Relaxed structures from a DFT study of these cases:
- Al vacancy in Al6Re (Cmcm)
- interstitial Al in Al6Re (Cmcm)
- interstitial Re in Al6Re (Cmcm)
- Re vacancy in Al6Re (Cmcm)
- Al on Re's site in Al6Re (Cmcm)
- Re on Al's site in Al6Re (Cmcm)

They can include metastable forms and reference structures, such as a clean host or a free molecule. Learned potentials proposed many of the starting structures, and made any amorphous part.

A periodic cell (Al191Re32), relaxed in r2SCAN:
223
Lattice="0 13.1501 -8.9985 0 13.1501 8.9985 15.1758 0 8.9985" pbc="T T T"
Al 0.091 12.283 -8.111
Al 1.409 14.479 -6.902
Re 0.021 10.148 -6.754
Al 0.013 12.308 -5.431
Al 1.334 9.865 -4.502
Al 2.461 13.196 -4.491
Al 5.12 13.201 -4.492
Al 1.331 16.408 -4.515
Al 0 7.452 -3.602
Al 3.795 10.761 -3.629
Al 7.596 14.017 -3.592
Al 3.788 17.29 -3.588
Al 0.003 20.612 -3.613
Al 1.376 5.214 -2.265
Al 2.427 8.502 -2.262
Al 5.165 8.501 -2.252
Al 1.374 11.782 -2.252
Al 6.215 11.784 -2.266
Al 8.961 11.783 -2.25
Re 0.001 16.153 -2.255
Al 1.372 18.356 -2.256
Re 3.795 19.438 -2.25
Re 3.794 12.873 -2.243
Al 2.423 15.072 -2.232
Al 5.168 15.072 -2.239
Re 7.59 16.157 -2.249
Al 0.006 7.435 -0.916
Al 3.795 10.721 -0.927
Al 7.592 14.016 -0.909
Al 3.795 17.304 -0.902
Al 1.328 3.374 -0.008
Al 2.459 6.567 0.002
Al 5.125 6.582 -0.001
Al 1.329 9.855 -0.001
Al 6.261 9.864 -0.003
Al 8.923 9.861 0.001
Al 2.464 13.15 0
Al 5.126 13.15 0
Al 10.06 13.15 0
Al 12.723 13.15 0
Al 1.329 16.445 0.001
Al 6.261 16.436 0.003
Al 8.923 16.439 -0.001
Al 2.459 19.734 -0.002
Al 5.125 19.718 0.001
Al 1.328 22.926 0.008
Al 3.731 2.307 0.803
Al 7.59 5.708 0.903
Al 3.795 8.996 0.902
Al 11.392 8.999 0.905
Al 7.592 12.284 0.909
Al 3.795 15.58 0.927
Al 11.385 15.565 0.907
Al 0.006 18.865 0.916
Al 7.588 18.855 0.909
Al 3.807 22.132 0.89
Re 7.591 3.573 2.248
Al 5.159 4.65 2.228
Re 11.388 6.86 2.249
Al 8.963 7.945 2.25
Re 7.59 10.144 2.249
Al 2.423 11.228 2.232
Al 5.168 11.228 2.239
Al 12.779 11.249 2.228
Re 3.794 13.427 2.243
Al 12.756 17.804 2.246
Re 3.796 20.001 2.25
Al 8.958 21.097 2.249
Al 2.434 24.413 2.243
Al 5.146 24.378 2.245
Re 3.82 0.286 2.317
Al 2.421 4.66 2.265
Re 3.795 6.862 2.25
Al 1.372 7.944 2.256
Al 6.215 7.946 2.252
Re 0.001 10.147 2.255
Al 10.018 11.227 2.254
Re 11.379 13.432 2.251
Al 1.374 14.518 2.252
Al 6.215 14.516 2.266
Al 8.961 14.518 2.25
Al 13.819 14.507 2.259
Re 7.591 16.718 2.25
Al 2.427 17.798 2.262
Al 5.165 17.799 2.252
Al 10.013 17.802 2.255
Al 1.376 21.086 2.265
Al 6.216 21.09 2.251
Al 3.795 2.471 3.522
Al 0.003 5.689 3.613
Al 7.583 5.709 3.59
Al 3.788 9.01 3.588
Al 11.389 9 3.591
Al 7.596 12.284 3.592
Al 3.795 15.54 3.629
Al 11.392 15.568 3.59
Al 0 18.848 3.602
Al 7.589 18.853 3.597
Al 3.791 22.142 3.588
Al 6.254 3.285 4.495
Al 8.917 3.295 4.499
Al 2.466 6.575 4.499
Al 5.122 6.575 4.499
Al 10.052 6.575 4.499
Al 12.714 6.575 4.499
Al 1.331 9.893 4.515
Al 6.254 9.865 4.503
Al 8.917 9.855 4.499
Al 13.85 9.886 4.495
Al 2.461 13.104 4.491
Al 5.12 13.099 4.492
Al 12.709 13.134 4.496
Al 10.05 13.161 4.501
Al 1.334 16.435 4.502
Al 6.258 16.445 4.501
Al 8.918 16.422 4.501
Al 13.847 16.426 4.494
Al 2.469 19.725 4.499
Al 5.127 19.725 4.499
Al 10.05 19.725 4.499
Al 12.711 19.725 4.499
Al 6.258 23.005 4.497
Al 8.918 23.028 4.497
Al 11.389 4.15 5.408
Al 7.583 7.441 5.408
Al 11.373 10.727 5.413
Al 0.013 13.993 5.431
Al 7.57 14.01 5.412
Al 15.157 13.995 5.429
Al 3.791 17.309 5.41
Al 11.377 17.303 5.403
Al 7.589 20.597 5.402
Al 11.392 23.882 5.409
Al 3.795 10.679 5.476
Al 10.018 1.923 6.745
Al 6.215 5.204 6.747
Al 8.963 5.206 6.749
Al 13.809 5.197 6.749
Re 11.388 6.29 6.749
Al 2.421 8.49 6.734
Al 12.754 8.497 6.743
Re 15.174 9.581 6.75
Al 8.948 11.789 6.745
Re 3.82 12.864 6.681
Al 12.746 15.072 6.748
Al 6.216 18.361 6.747
Al 8.958 18.354 6.749
Al 13.803 18.352 6.732
Re 3.796 19.449 6.749
Re 11.381 19.443 6.747
Al 10.013 21.648 6.743
Re 7.591 22.732 6.748
Re 11.379 26.018 6.748
Al 12.779 1.901 6.771
Al 5.159 8.5 6.771
Al 10.01 8.49 6.756
Re 7.591 9.577 6.75
Al 6.203 11.774 6.784
Al 13.801 11.779 6.766
Re 11.378 12.866 6.751
Al 2.434 15.037 6.755
Al 5.146 15.072 6.754
Al 9.996 15.061 6.757
Re 0.021 16.152 6.754
Re 7.578 16.153 6.751
Al 12.756 21.646 6.752
Re 15.173 22.732 6.753
Al 1.409 11.822 6.902
Al 11.392 4.151 8.093
Al 7.59 7.442 8.095
Al 11.377 10.732 8.096
Al 0.091 14.017 8.111
Al 7.533 14.014 8.099
Al 15.171 14.03 8.108
Al 3.807 17.318 8.108
Al 11.375 17.306 8.091
Al 7.588 20.595 8.089
Al 15.165 20.578 8.073
Al 11.385 23.885 8.092
Al 3.731 10.843 8.195
Al 13.852 3.252 9.002
Al 10.052 6.565 9
Al 12.714 6.592 8.998
Al 13.842 9.849 9.004
Al 6.246 9.856 8.994
Al 8.911 9.873 8.998
Al 4.962 13.15 8.999
Al 10.031 13.15 8.999
Al 12.702 13.15 8.999
Al 6.246 16.444 9.003
Al 8.911 16.427 8.999
Al 13.842 16.451 8.993
Al 10.052 19.735 8.997
Al 12.714 19.708 8.999
Al 13.852 23.048 8.995
Al 15.165 5.722 9.924
Al 11.375 8.994 9.906
Al 7.533 12.286 9.898
Al 15.171 12.271 9.889
Al 11.377 15.569 9.901
Re 15.173 3.568 11.244
Re 11.381 6.857 11.25
Re 7.578 10.147 11.246
Al 9.996 11.239 11.24
Al 12.746 11.229 11.249
Re 11.378 13.434 11.246
Al 6.203 14.527 11.213
Al 13.801 14.521 11.231
Re 15.174 16.72 11.247
Al 10.01 17.811 11.241
Al 13.809 21.103 11.248
Al 13.803 7.948 11.265
Al 8.948 14.511 11.252
Al 12.754 17.803 11.254
Al 11.377 8.997 12.594
Al 7.57 12.29 12.585
Al 15.157 12.306 12.568
Al 11.373 15.573 12.584
Al 13.847 9.874 13.503
Al 10.05 13.139 13.496
Al 12.709 13.166 13.501
Al 13.85 16.414 13.502
Al 13.819 11.793 15.738

A periodic cell (Al191Re32), relaxed in r2SCAN:
223
Lattice="0 13.1501 -8.9985 0 13.1501 8.9985 15.1758 0 8.9985" pbc="T T T"
Al 0.008 12.289 -8.082
Al 1.38 14.51 -6.688
Al 1.36 9.869 -4.493
Al 2.493 13.033 -4.474
Al 5.095 13.033 -4.474
Al 1.331 16.478 -4.491
Al 0.024 14.031 -3.611
Al 7.564 14.031 -3.611
Al 3.794 17.308 -3.574
Al 0.002 20.59 -3.586
Al 2.43 8.492 -2.309
Al 5.157 8.492 -2.309
Re 0.001 9.576 -2.257
Al 1.439 11.741 -2.301
Al 6.149 11.741 -2.301
Al 8.932 11.795 -2.26
Al 2.428 15.068 -2.252
Al 5.16 15.068 -2.252
Al 1.374 5.2 -2.241
Re 3.794 12.899 -2.231
Re 0.005 16.16 -2.248
Re 7.583 16.16 -2.248
Al 1.373 18.368 -2.226
Re 3.794 19.452 -2.247
Re -0.001 22.734 -2.249
Al 3.794 10.615 -1.19
Al 0.014 7.447 -0.909
Al 0.022 13.999 -0.93
Al 7.566 13.999 -0.93
Al 3.794 17.324 -0.889
Al 1.332 3.268 0.009
Al 2.469 6.595 -0.008
Al 5.119 6.595 -0.008
Al 1.346 9.856 -0.015
Al 6.242 9.856 -0.015
Al 8.907 9.869 -0.006
Al 2.476 13.109 -0.005
Al 5.112 13.109 -0.005
Al 12.709 13.144 0.001
Al 10.045 13.154 -0.004
Al 1.331 16.437 0.002
Al 6.257 16.437 0.002
Al 8.915 16.43 0.001
Al 2.469 19.76 0.009
Al 5.119 19.76 0.009
Al 1.331 23.007 0.009
Al 0.008 5.701 0.895
Al 7.58 5.701 0.895
Al 11.379 8.994 0.9
Al 3.794 9.05 0.884
Al 0 12.296 0.917
Al 7.587 12.296 0.917
Al 3.794 15.558 0.892
Al 11.382 15.569 0.904
Al 0.007 18.857 0.902
Al 7.581 18.857 0.902
Al 3.794 2.43 0.951
Al 3.794 22.19 1.021
Al 2.427 4.662 2.241
Al 5.161 4.662 2.241
Re 3.794 6.87 2.246
Re 11.379 6.857 2.247
Al 8.957 7.945 2.242
Al 1.378 7.95 2.243
Al 6.21 7.95 2.243
Re 0 10.147 2.248
Re 7.588 10.147 2.248
Re 15.162 10.144 2.246
Al 10.009 11.231 2.244
Re 11.38 13.434 2.249
Al 1.376 14.517 2.239
Al 6.212 14.517 2.239
Al 13.806 14.519 2.247
Al 2.427 17.812 2.241
Al 5.161 17.812 2.241
Al 10.009 17.807 2.244
Al 8.954 21.086 2.238
Re 3.794 0.273 2.264
Re 0.003 3.57 2.254
Re 7.585 3.57 2.254
Al 2.422 11.233 2.263
Al 5.166 11.233 2.263
Al 12.75 11.233 2.256
Re 3.794 13.43 2.252
Al 8.958 14.521 2.257
Re 0.002 16.721 2.251
Re 7.586 16.721 2.251
Al 12.756 17.807 2.252
Re 3.794 20.014 2.26
Al 1.392 21.113 2.278
Al 6.195 21.113 2.278
Al 2.426 24.363 2.256
Al 5.161 24.363 2.256
Al 3.794 2.384 3.646
Al 7.59 5.72 3.581
Al 3.794 9.005 3.581
Al 11.386 8.996 3.588
Al 0.002 12.28 3.599
Al 7.586 12.28 3.599
Al 15.169 12.274 3.601
Al 3.794 15.577 3.576
Al 11.378 15.573 3.591
Al -0.001 18.864 3.583
Al 7.589 18.864 3.583
Al 3.794 22.196 3.826
Al 6.257 3.328 4.507
Al 8.918 3.281 4.501
Al 2.464 6.575 4.497
Al 5.124 6.575 4.497
Al 10.05 6.583 4.5
Al 12.712 6.573 4.497
Al 13.86 9.849 4.496
Al 1.329 9.867 4.5
Al 6.259 9.867 4.5
Al 8.922 9.856 4.497
Al 10.054 13.149 4.498
Al 2.465 13.153 4.504
Al 5.123 13.153 4.504
Al 12.715 13.167 4.502
Al 1.332 16.433 4.499
Al 6.256 16.433 4.499
Al 8.918 16.444 4.502
Al 13.846 16.431 4.501
Al 2.469 19.723 4.493
Al 5.119 19.723 4.493
Al 10.052 19.723 4.497
Al 12.714 19.734 4.5
Al 6.227 23.019 4.505
Al 8.903 22.999 4.496
Al 11.379 4.157 5.405
Al 7.585 7.44 5.413
Al 15.171 7.432 5.409
Al 3.794 10.731 5.41
Al 11.395 10.731 5.403
Al 0.001 14.02 5.404
Al 7.587 14.02 5.404
Al 3.794 17.289 5.415
Al 11.385 17.307 5.405
Al 7.593 20.582 5.409
Al 11.369 23.881 5.403
Al 10.002 1.917 6.749
Al 12.75 1.92 6.749
Al 13.806 5.207 6.749
Re 11.381 6.293 6.748
Al 2.422 8.497 6.745
Al 5.166 8.497 6.745
Al 12.757 8.492 6.749
Re 7.589 9.584 6.749
Al 8.963 11.782 6.743
Al 13.831 11.795 6.738
Re 11.385 12.869 6.747
Al 10.013 15.07 6.749
Al 12.762 15.067 6.749
Al 8.957 18.357 6.749
Re 3.794 19.423 6.745
Re 11.382 19.443 6.748
Al 10.007 21.643 6.749
Re 7.587 22.726 6.742
Re 11.379 26.019 6.747
Al 6.215 5.217 6.772
Al 8.958 5.208 6.751
Al 10.013 8.498 6.751
Al 1.374 11.782 6.756
Al 6.214 11.782 6.756
Re 3.794 12.862 6.76
Al 2.422 15.062 6.754
Al 5.166 15.062 6.754
Re -0.001 16.153 6.753
Re 7.589 16.153 6.753
Al 6.214 18.351 6.757
Al 13.805 18.358 6.751
Al 12.751 21.648 6.751
Al 11.379 4.155 8.092
Al 7.592 7.452 8.101
Al 3.794 10.712 8.106
Al 11.396 10.732 8.088
Al 7.593 14.01 8.088
Al 3.794 17.298 8.105
Al 11.384 17.306 8.092
Al 7.574 20.597 8.09
Al 15.172 20.602 8.101
Al 11.368 23.882 8.088
Al 13.846 3.288 9.001
Al 10.053 6.573 8.998
Al 12.716 6.572 8.996
Al 6.257 9.857 9.008
Al 8.922 9.875 8.997
Al 13.857 9.869 8.992
Al 10.054 13.144 8.999
Al 2.465 13.158 9.013
Al 5.123 13.158 9.013
Al 12.719 13.154 8.994
Al 6.256 16.418 9.008
Al 8.918 16.438 9.001
Al 13.849 16.43 9
Al 10.047 19.722 8.996
Al 12.71 19.723 8.998
Al 13.842 23.025 8.997
Al 11.385 8.994 9.898
Al 7.579 12.289 9.915
Al 11.382 15.569 9.902
Re 11.384 6.857 11.246
Al 13.807 7.945 11.241
Re 7.602 10.144 11.245
Al 12.755 11.231 11.242
Re 11.383 13.434 11.248
Al 8.958 14.519 11.245
Al 12.755 17.807 11.243
Al 13.81 21.086 11.236
Al 10.013 11.233 11.255
Al 6.208 14.51 11.309
Al 13.806 14.521 11.255
Al 10.008 17.807 11.25
Al 15.174 5.72 12.58
Al 11.378 8.996 12.587
Al 7.595 12.274 12.599
Al 11.385 15.573 12.589
Al 13.842 9.856 13.495
Al 12.71 13.149 13.497
Al 10.049 13.167 13.5
Al 13.846 16.444 13.5
Al 13.801 11.782 15.741
Al 15.171 14.01 17.087

A periodic cell (Al191Re32), relaxed in r2SCAN:
223
Lattice="0 13.1501 -8.9985 0 13.1501 8.9985 15.1758 0 8.9985" pbc="T T T"
Al 0.027 12.281 -8.082
Al 1.379 14.548 -6.749
Al 0.027 12.281 -5.415
Al 1.327 9.861 -4.511
Al 2.467 13.138 -4.508
Al 5.093 13.164 -4.533
Al 1.326 16.473 -4.492
Al 3.786 10.73 -3.598
Al 7.579 14.018 -3.618
Al 3.799 17.313 -3.581
Al 0.008 20.593 -3.585
Al 1.375 5.213 -2.265
Al 2.424 8.502 -2.251
Al 5.174 8.502 -2.282
Re -0.001 9.581 -2.251
Al 1.375 11.78 -2.267
Al 6.213 11.778 -2.271
Re 3.797 12.866 -2.25
Al 2.424 15.068 -2.258
Al 5.166 15.068 -2.259
Re 7.588 16.155 -2.253
Al 8.954 11.779 -2.235
Re 0.001 16.156 -2.249
Al 1.375 18.363 -2.234
Re 3.797 19.45 -2.242
Re -0.001 22.732 -2.248
Al 0.008 7.443 -0.914
Al 3.797 10.723 -0.918
Al -0.001 14.015 -0.91
Al 7.584 14.011 -0.922
Al 3.791 17.316 -0.894
Al 1.326 3.323 -0.008
Al 2.464 6.573 -0.005
Al 5.123 6.591 -0.006
Al 1.331 9.867 -0.005
Al 6.258 9.854 -0.006
Al 8.915 9.854 -0.003
Al 2.464 13.148 -0.005
Al 5.125 13.146 -0.003
Al 12.713 13.143 -0.004
Al 10.052 13.156 -0.002
Al 1.332 16.428 0.002
Al 6.259 16.44 -0.002
Al 8.92 16.427 -0.001
Al 5.128 19.71 0.01
Al 2.471 19.764 0.006
Al 1.327 23.012 0.012
Al 3.768 2.45 0.912
Al 0 5.716 0.906
Al 7.582 5.71 0.906
Al 3.793 9.001 0.908
Al 11.38 8.994 0.906
Al 7.59 12.282 0.904
Al 3.797 15.569 0.906
Al 11.386 15.566 0.906
Al 7.596 18.848 0.906
Al 0.008 18.86 0.907
Al 3.81 22.182 0.933
Re 3.735 0.357 2.25
Re 7.581 3.567 2.25
Al 2.416 4.676 2.25
Al 5.157 4.66 2.25
Re 3.794 6.866 2.25
Re 11.38 6.856 2.25
Al 1.375 7.947 2.25
Al 6.216 7.947 2.25
Al 8.958 7.943 2.25
Re 0.003 10.147 2.25
Re 7.588 10.145 2.25
Re 15.161 10.145 2.25
Al 2.421 11.235 2.25
Al 5.168 11.231 2.25
Al 10.012 11.227 2.25
Al 12.757 11.232 2.25
Re 3.795 13.432 2.25
Re 11.385 13.428 2.25
Al 1.373 14.517 2.25
Al 6.217 14.516 2.25
Al 8.961 14.513 2.25
Al 13.815 14.511 2.25
Re 0.003 16.72 2.25
Re 7.591 16.712 2.25
Al 2.426 17.817 2.25
Al 5.166 17.802 2.25
Al 10.015 17.8 2.25
Al 12.755 17.802 2.25
Re 3.808 20.013 2.25
Al 1.378 21.11 2.25
Al 6.225 21.135 2.25
Al 8.985 21.071 2.25
Al 2.535 24.349 2.25
Al 3.768 2.45 3.588
Al 0 5.716 3.593
Al 7.582 5.71 3.593
Al 3.793 9.001 3.591
Al 11.38 8.994 3.593
Al 7.59 12.282 3.595
Al 3.797 15.569 3.593
Al 11.386 15.566 3.593
Al 7.596 18.848 3.593
Al 0.008 18.86 3.593
Al 3.81 22.182 3.567
Al 6.263 23.073 4.432
Al 6.248 3.285 4.498
Al 8.912 3.289 4.496
Al 2.464 6.573 4.504
Al 5.123 6.591 4.506
Al 10.049 6.576 4.5
Al 12.713 6.572 4.497
Al 1.331 9.867 4.504
Al 6.258 9.854 4.505
Al 8.915 9.854 4.503
Al 13.843 9.872 4.502
Al 2.464 13.148 4.504
Al 5.125 13.146 4.502
Al 12.713 13.143 4.504
Al 10.052 13.156 4.502
Al 1.332 16.428 4.497
Al 6.259 16.44 4.502
Al 8.92 16.427 4.501
Al 13.844 16.435 4.5
Al 5.128 19.71 4.489
Al 10.059 19.721 4.502
Al 12.718 19.728 4.504
Al 2.471 19.764 4.493
Al 8.933 23.009 4.508
Al 11.379 4.154 5.403
Al 7.587 7.434 5.428
Al 15.172 7.45 5.399
Al 3.797 10.723 5.417
Al 11.378 10.728 5.407
Al -0.001 14.015 5.409
Al 7.584 14.011 5.422
Al 15.17 14.015 5.403
Al 3.791 17.316 5.393
Al 11.382 17.302 5.407
Al 7.585 20.615 5.373
Al 11.39 23.871 5.408
Al 10.004 1.917 6.737
Al 12.751 1.916 6.748
Al 13.806 5.206 6.748
Re 11.385 6.289 6.746
Al 12.755 8.494 6.748
Al 8.954 11.779 6.734
Re 3.797 12.866 6.749
Al 12.751 15.066 6.749
Re 0.001 16.156 6.748
Al 6.219 18.359 6.746
Al 8.959 18.358 6.743
Al 13.806 18.356 6.75
Re 3.797 19.45 6.741
Al 10.01 21.64 6.739
Re 7.586 22.731 6.743
Re 11.373 26.016 6.742
Al 6.219 5.209 6.752
Al 8.959 5.207 6.755
Al 2.424 8.502 6.751
Al 5.174 8.502 6.781
Al 10.01 8.49 6.759
Re 7.586 9.58 6.755
Al 1.375 11.78 6.766
Al 6.213 11.778 6.771
Al 13.802 11.783 6.755
Re 11.373 12.866 6.756
Al 2.424 15.068 6.758
Al 5.166 15.068 6.758
Al 10.004 15.067 6.76
Re 7.588 16.155 6.752
Re 11.385 19.439 6.752
Al 12.755 21.644 6.75
Al 11.382 4.152 8.091
Al 7.585 7.465 8.124
Al 3.786 10.73 8.097
Al 11.39 10.721 8.09
Al 7.579 14.018 8.117
Al 3.799 17.313 8.08
Al 11.379 17.304 8.095
Al 7.587 20.584 8.07
Al 15.172 20.6 8.098
Al 11.378 23.878 8.091
Al 13.844 3.285 8.997
Al 10.059 6.571 8.996
Al 12.718 6.578 8.994
Al 8.933 9.859 8.99
Al 13.85 9.856 8.995
Al 2.467 13.138 9.007
Al 10.038 13.143 9.011
Al 5.093 13.164 9.033
Al 12.706 13.152 9
Al 6.248 16.435 8.999
Al 8.912 16.44 9.002
Al 13.844 16.438 9
Al 10.049 19.726 8.997
Al 12.713 19.722 9.001
Al 13.843 23.022 8.996
Al 6.263 9.923 9.066
Al 11.394 8.989 9.904
Al 7.491 12.255 9.94
Al 15.171 12.285 9.906
Al 11.373 15.568 9.905
Re 15.17 3.578 11.248
Re 11.394 6.849 11.248
Al 13.81 7.945 11.248
Re 7.699 10.099 11.248
Al 10.019 11.231 11.248
Al 12.75 11.223 11.248
Re 11.381 13.432 11.248
Al 6.166 14.523 11.248
Al 8.934 14.496 11.248
Al 13.803 14.52 11.248
Al 10.005 17.806 11.248
Al 12.753 17.805 11.248
Al 13.803 21.094 11.248
Al 11.394 8.989 12.592
Al 7.491 12.255 12.556
Al 15.171 12.285 12.591
Al 11.373 15.568 12.591
Al 13.85 9.856 13.501
Al 10.038 13.143 13.485
Al 12.706 13.152 13.496
Al 13.844 16.438 13.497
Al 13.802 11.783 15.742
Al 15.17 14.015 17.093

A periodic cell (Al192Re31), relaxed in r2SCAN:
223
Lattice="0 13.1501 -8.9985 0 13.1501 8.9985 15.1758 0 8.9985" pbc="T T T"
Al 0.051 12.306 -8.07
Al 1.386 14.535 -6.749
Al 0.051 12.306 -5.428
Al 1.327 9.848 -4.513
Al 2.429 13.202 -4.502
Al 5.159 13.202 -4.502
Al 1.348 16.388 -4.514
Al 3.794 10.832 -3.721
Al 3.794 17.317 -3.653
Al 0.004 20.603 -3.594
Al 7.633 13.982 -3.524
Al 2.429 8.505 -2.256
Al 5.159 8.505 -2.256
Re 0.005 9.587 -2.259
Re 3.794 12.884 -2.274
Re 0.008 16.156 -2.257
Re 7.58 16.156 -2.257
Al 1.377 18.359 -2.267
Re 3.794 19.447 -2.252
Al 1.377 5.209 -2.232
Al 1.372 11.787 -2.234
Al 6.216 11.787 -2.234
Al 8.963 11.776 -2.207
Al 2.423 15.084 -2.198
Al 5.165 15.084 -2.198
Re 0.005 22.737 -2.24
Al 3.794 10.705 -0.981
Al 0.004 7.452 -0.905
Al 0.002 14.049 -0.853
Al 7.586 14.049 -0.853
Al 3.794 17.31 -0.924
Al 1.348 3.238 0.015
Al 2.462 6.592 -0.003
Al 5.126 6.592 -0.003
Al 1.342 9.857 -0.004
Al 6.246 9.857 -0.004
Al 8.918 9.852 -0.001
Al 2.468 13.128 -0.002
Al 5.12 13.128 -0.002
Al 12.711 13.142 0.006
Al 10.047 13.156 0.003
Al 1.336 16.464 0.002
Al 6.252 16.464 0.002
Al 8.919 16.453 -0.003
Al 2.459 19.71 -0.002
Al 5.129 19.71 -0.002
Al 1.327 22.998 0.014
Al 3.794 2.291 0.923
Al 7.592 5.702 0.901
Al 3.794 8.992 0.901
Al 11.383 8.988 0.904
Al -0.001 12.259 0.9
Al 7.589 12.259 0.9
Al 3.794 15.558 0.894
Al 11.38 15.568 0.905
Al 7.592 18.861 0.909
Al 3.794 22.12 0.875
Re 7.594 3.568 2.25
Al 2.4 4.646 2.25
Al 5.188 4.646 2.25
Re 3.794 6.831 2.25
Re 11.383 6.853 2.25
Al 1.373 7.932 2.25
Al 6.214 7.932 2.25
Al 8.958 7.934 2.25
Re 0.003 10.134 2.25
Re 7.585 10.134 2.25
Re 15.171 10.146 2.25
Al 2.422 11.222 2.25
Al 5.166 11.222 2.25
Al 10.012 11.22 2.25
Al 12.759 11.238 2.25
Re 3.794 13.422 2.25
Re 11.372 13.431 2.25
Al 1.373 14.512 2.25
Al 6.215 14.512 2.25
Al 8.952 14.518 2.25
Al 13.794 14.519 2.25
Re 0.004 16.72 2.25
Re 7.584 16.72 2.25
Al 2.43 17.807 2.25
Al 5.158 17.807 2.25
Al 10.011 17.803 2.25
Al 12.752 17.806 2.25
Re 3.794 20.022 2.25
Al 1.373 21.102 2.25
Al 6.215 21.102 2.25
Al 8.962 21.093 2.25
Al 2.407 24.48 2.25
Al 5.181 24.48 2.25
Al 3.794 2.291 3.576
Al 7.592 5.702 3.599
Al 3.794 8.992 3.598
Al 11.383 8.988 3.595
Al -0.001 12.259 3.599
Al 7.589 12.259 3.599
Al 3.794 15.558 3.606
Al 11.38 15.568 3.594
Al 7.592 18.861 3.591
Al 3.794 22.12 3.625
Al 6.24 3.238 4.484
Al 8.911 3.279 4.499
Al 2.462 6.592 4.502
Al 5.126 6.592 4.502
Al 10.05 6.582 4.5
Al 12.714 6.574 4.5
Al 1.342 9.857 4.503
Al 6.246 9.857 4.503
Al 8.918 9.852 4.5
Al 13.844 9.871 4.501
Al 2.468 13.128 4.501
Al 5.12 13.128 4.501
Al 12.711 13.142 4.494
Al 10.047 13.156 4.496
Al 13.853 16.429 4.499
Al 1.336 16.464 4.497
Al 6.252 16.464 4.497
Al 8.919 16.453 4.502
Al 2.459 19.71 4.501
Al 5.129 19.71 4.501
Al 10.05 19.724 4.5
Al 12.714 19.732 4.5
Al 6.261 22.998 4.485
Al 8.919 23.022 4.501
Al 11.378 4.163 5.402
Al 15.173 7.441 5.407
Al 7.584 7.452 5.404
Al 11.381 10.733 5.402
Al 0.002 14.049 5.352
Al 7.586 14.049 5.352
Al 3.794 17.31 5.423
Al 11.385 17.313 5.402
Al 7.59 20.591 5.407
Al 11.383 23.884 5.402
Al 3.794 10.705 5.48
Al 15.13 13.982 5.474
Al 12.751 1.929 6.737
Al 6.211 5.209 6.731
Al 8.955 5.21 6.746
Re 11.382 6.295 6.749
Al 12.754 8.497 6.742
Al 1.372 11.787 6.734
Al 6.216 11.787 6.734
Al 8.963 11.776 6.706
Re 11.382 12.873 6.749
Al 2.423 15.084 6.697
Al 5.165 15.084 6.697
Al 10.012 15.079 6.737
Al 13.809 18.36 6.746
Re 11.382 19.445 6.749
Al 10.009 21.648 6.742
Re 7.583 22.737 6.74
Re 11.382 26.023 6.749
Al 10.012 1.929 6.761
Al 13.809 5.21 6.751
Al 2.429 8.505 6.755
Al 5.159 8.505 6.755
Al 10.009 8.497 6.755
Re 7.583 9.587 6.758
Al 13.8 11.776 6.791
Re 3.794 12.884 6.774
Al 12.751 15.079 6.761
Re 0.008 16.156 6.756
Re 7.58 16.156 6.756
Al 6.211 18.359 6.766
Al 8.955 18.36 6.751
Re 3.794 19.447 6.751
Al 12.754 21.648 6.755
Al 7.633 13.982 8.023
Al 11.385 4.163 8.096
Al 7.59 7.441 8.091
Al 11.383 10.733 8.095
Al 11.378 17.313 8.096
Al 7.584 20.603 8.094
Al 15.173 20.591 8.091
Al 11.381 23.884 8.095
Al 3.794 10.832 8.22
Al 3.794 17.317 8.152
Al 13.853 3.279 8.998
Al 10.05 6.574 8.998
Al 12.714 6.582 8.998
Al 6.261 9.848 9.013
Al 8.919 9.871 8.997
Al 13.846 9.852 8.998
Al 10.053 13.142 9.004
Al 2.429 13.202 9.001
Al 5.159 13.202 9.001
Al 12.716 13.156 9.001
Al 6.24 16.388 9.013
Al 8.911 16.429 8.998
Al 13.845 16.453 8.996
Al 10.05 19.732 8.998
Al 12.714 19.724 8.998
Al 13.844 23.022 8.997
Al 15.172 5.702 9.899
Al 11.38 8.988 9.903
Al 7.537 12.306 9.927
Al 11.384 15.568 9.903
Al 15.171 18.861 9.907
Re 15.17 3.568 11.248
Re 11.381 6.853 11.248
Al 13.806 7.934 11.248
Re 7.592 10.146 11.248
Al 10.005 11.238 11.248
Al 12.752 11.22 11.248
Re 11.392 13.431 11.248
Al 6.202 14.535 11.248
Al 8.97 14.519 11.248
Al 13.811 14.518 11.248
Al 10.011 17.806 11.248
Al 12.753 17.803 11.248
Al 13.802 21.093 11.248
Al 15.172 5.702 12.597
Al 11.38 8.988 12.594
Al 7.537 12.306 12.569
Al 11.384 15.568 12.593
Al 15.171 18.861 12.589
Al 13.846 9.852 13.498
Al 10.053 13.142 13.492
Al 12.716 13.156 13.495
Al 13.845 16.453 13.5
Al 13.8 11.776 15.705
Al 15.13 13.982 17.022
